Relaxed structures: P-31m BaSb2O6(10-11) on Fm-3m SnTe(110)

3 cells of BaSb2O6(10-11) on 4 of SnTe(110), with [2-1-1-3] along [1-1-2]; the film is strained by −0.7% and −2.6% in the plane and +1.9% along its normal. The learned potential PET-MAD placed the film on the substrate, for up to three pairs of terminations. DFT then relaxed up to 6 Å on each side of the interface, with the rest of the substrate held and the rest of the film rigid, and the same atoms of each slab alone.

The strained slab of P-31m BaSb2O6(10-11) alone (18 Ba, 108 O and 36 Sb atoms), relaxed in r2SCAN+rVV10:
162
Lattice="4.4811 6.3372 0 -13.4432 6.3372 0 0 0 33.6" pbc="T T F"
O -1.213 0.847 6.556
O 1.707 4.62 6.624
O -4.201 5.074 6.557
O -8.747 6.732 6.624
O -1.28 8.845 6.625
O -7.188 9.299 6.557
O -7.752 4.191 7.314
Sb -5.761 4.372 7.283
O -0.284 6.303 7.313
Sb 1.707 6.484 7.283
O -10.74 8.416 7.315
Sb -8.748 8.596 7.283
Ba -1.894 4.088 7.58
Ba -12.349 6.199 7.579
Ba -4.88 8.312 7.579
O -3.275 1.873 8.13
O -6.263 6.098 8.131
O -9.252 10.323 8.13
Sb 2.225 3.733 8.306
Sb -8.23 5.845 8.306
Sb -0.761 7.957 8.306
O 0.38 3.098 8.757
O -10.075 5.212 8.757
O -2.607 7.324 8.757
O -5.327 3.502 8.977
O 2.139 5.614 8.977
O -8.315 7.726 8.978
O -2.217 4.851 10.17
O -7.963 5.203 10.175
O -12.673 6.963 10.17
O -0.494 7.315 10.174
O -5.205 9.075 10.17
O -10.951 9.427 10.174
Sb 0.66 2.539 10.671
Sb -9.795 4.652 10.671
Sb -2.327 6.764 10.671
O -1.282 2.356 11.041
O -4.269 6.581 11.041
O -7.256 10.806 11.041
Ba -5.763 4.412 11.401
Ba 1.705 6.524 11.401
Ba -8.751 8.637 11.401
O 0.325 4.265 11.582
O -10.131 6.377 11.582
O -2.662 8.49 11.582
Sb -1.624 4.091 11.932
Sb -12.08 6.203 11.932
Sb -4.611 8.316 11.932
O -1.706 6.006 12.428
O -12.162 8.119 12.428
O -4.693 10.231 12.428
O -3.466 3.535 12.451
O -6.454 7.76 12.451
O -9.441 11.985 12.451
O -1.315 3.558 13.83
O -11.771 5.671 13.83
O -4.302 7.783 13.83
O -6.067 5.309 13.852
O 1.402 7.421 13.852
O -9.054 9.534 13.852
Sb -3.157 2.999 14.348
Sb -6.145 7.224 14.348
Sb -9.132 11.449 14.348
O -5.111 2.823 14.701
O 2.358 4.936 14.701
O -8.098 7.048 14.701
Ba 0.925 2.722 14.972
Ba -9.531 4.834 14.972
Ba -2.062 6.947 14.972
O -0.505 0.508 15.243
O -3.493 4.733 15.243
O -6.48 8.958 15.243
Sb -5.446 4.557 15.595
Sb 2.022 6.669 15.595
Sb -8.433 8.782 15.595
O -2.541 2.248 16.091
O -7.288 4.001 16.115
O 0.18 6.114 16.115
O -5.528 6.472 16.091
O -10.276 8.226 16.115
O -8.515 10.697 16.091
O 0.567 3.662 17.516
O -5.137 4.024 17.494
O -9.889 5.775 17.516
O 2.331 6.137 17.494
O -2.421 7.887 17.516
O -8.124 8.249 17.494
Sb -6.98 3.466 18.011
Sb 0.489 5.578 18.011
Sb -9.967 7.69 18.011
O -1.465 5.402 18.364
O -11.92 7.514 18.364
O -4.452 9.627 18.364
Ba -2.897 3.188 18.636
Ba -5.885 7.413 18.636
Ba -8.872 11.638 18.636
O -7.315 5.199 18.907
O 0.154 7.312 18.907
O -10.302 9.424 18.907
Sb 1.188 2.91 19.259
Sb -9.268 5.023 19.259
Sb -1.8 7.135 19.259
O -0.655 2.355 19.778
O 1.106 4.826 19.755
O -3.642 6.579 19.778
O -9.35 6.938 19.755
O -1.882 9.051 19.755
O -6.629 10.804 19.778
O 1.497 2.378 21.157
O -3.255 4.128 21.179
O -8.959 4.49 21.157
O 4.213 6.241 21.179
O -1.491 6.603 21.157
O -6.243 8.353 21.179
Sb -0.346 1.819 21.675
Sb -3.333 6.044 21.675
Sb -6.321 10.269 21.675
O -2.299 1.643 22.028
O -5.287 5.868 22.028
O -8.274 10.093 22.028
Ba -6.665 3.61 22.214
Ba 0.804 5.722 22.214
Ba -9.652 7.835 22.214
O -0.69 3.558 22.565
O -11.145 5.67 22.565
O -3.677 7.783 22.565
Sb -2.634 3.37 22.942
Sb -5.621 7.595 22.942
Sb -8.608 11.82 22.942
O 0.241 1.062 23.443
O -4.469 2.818 23.437
O 3 4.93 23.437
O -2.746 5.287 23.443
O -7.456 7.043 23.437
O -5.733 9.512 23.443
O -7.107 4.517 24.644
O 0.361 6.629 24.644
O -10.095 8.741 24.644
O -2.349 2.804 24.857
O -5.336 7.028 24.857
O -8.324 11.253 24.857
Sb -4.198 2.176 25.312
Sb -7.186 6.401 25.312
Sb -10.173 10.626 25.312
O 1.298 4.035 25.485
O -9.158 6.147 25.485
O -1.69 8.259 25.485
Ba -0.07 1.827 26.037
Ba -3.057 6.051 26.037
Ba -6.044 10.276 26.037
Sb -6.675 3.644 26.344
O -4.682 3.837 26.299
Sb 0.793 5.757 26.344
O 2.786 5.949 26.299
Sb -9.663 7.869 26.344
O -7.67 8.062 26.299
O -6.685 5.513 27.005
O 0.783 7.626 27.005
O -9.673 9.738 27.005
O -0.771 5.042 27.065
O -11.227 7.154 27.065
O -3.758 9.267 27.065
